Relaxed crystal structures

Ba2TeF2 (I4/mmm), relaxed in r2SCAN+rVV10:
{"group": "I4/mmm", "cell": {"a": 4.364, "c": 13.846}, "sites": [["Ba", "4e", 0, 0, 0.3569], ["Te", "2a", 0, 0, 0], ["F", "4d", 0, 0.5, 0.25]]}

BaHF3 (P21/m), relaxed in r2SCAN+rVV10:
{"group": "P2_1/m", "cell": {"a": 4.983, "b": 4.289, "c": 6.649, "beta": 105.41}, "sites": [["Ba", "2e", 0.3196, 0.25, 0.2058], ["F", "2e", 0.7628, 0.25, 0.0495], ["F", "2e", 0.6315, 0.75, 0.3772], ["F", "2e", 0.0785, 0.75, 0.3509], ["H", "2e", 0.8705, 0.75, 0.3631]]}

BaHF3 (P42/mnm), relaxed in r2SCAN+rVV10:
{"group": "P4_2/mnm", "cell": {"a": 7.943, "c": 4.283}, "sites": [["Ba", "4f", 0.3035, 0.3035, 0], ["F", "4g", 0.3711, 0.6289, 0], ["F", "8i", 0.6421, 0.027, 0], ["H", "4c", 0, 0.5, 0]]}

LiBa2(HF2)F4 (Amm2), relaxed in r2SCAN+rVV10:
{"group": "Amm2", "cell": {"a": 8.287, "b": 5.414, "c": 5.599}, "sites": [["Li", "2a", 0, 0, 0], ["F", "4d", 0, 0.2485, 0.2498], ["F", "4c", 0.2364, 0, 0.9916], ["Ba", "4c", 0.2424, 0, 0.5074], ["H", "2b", 0.5, 0, 0.1724], ["F", "4e", 0.5, 0.2095, 0.2069]]}
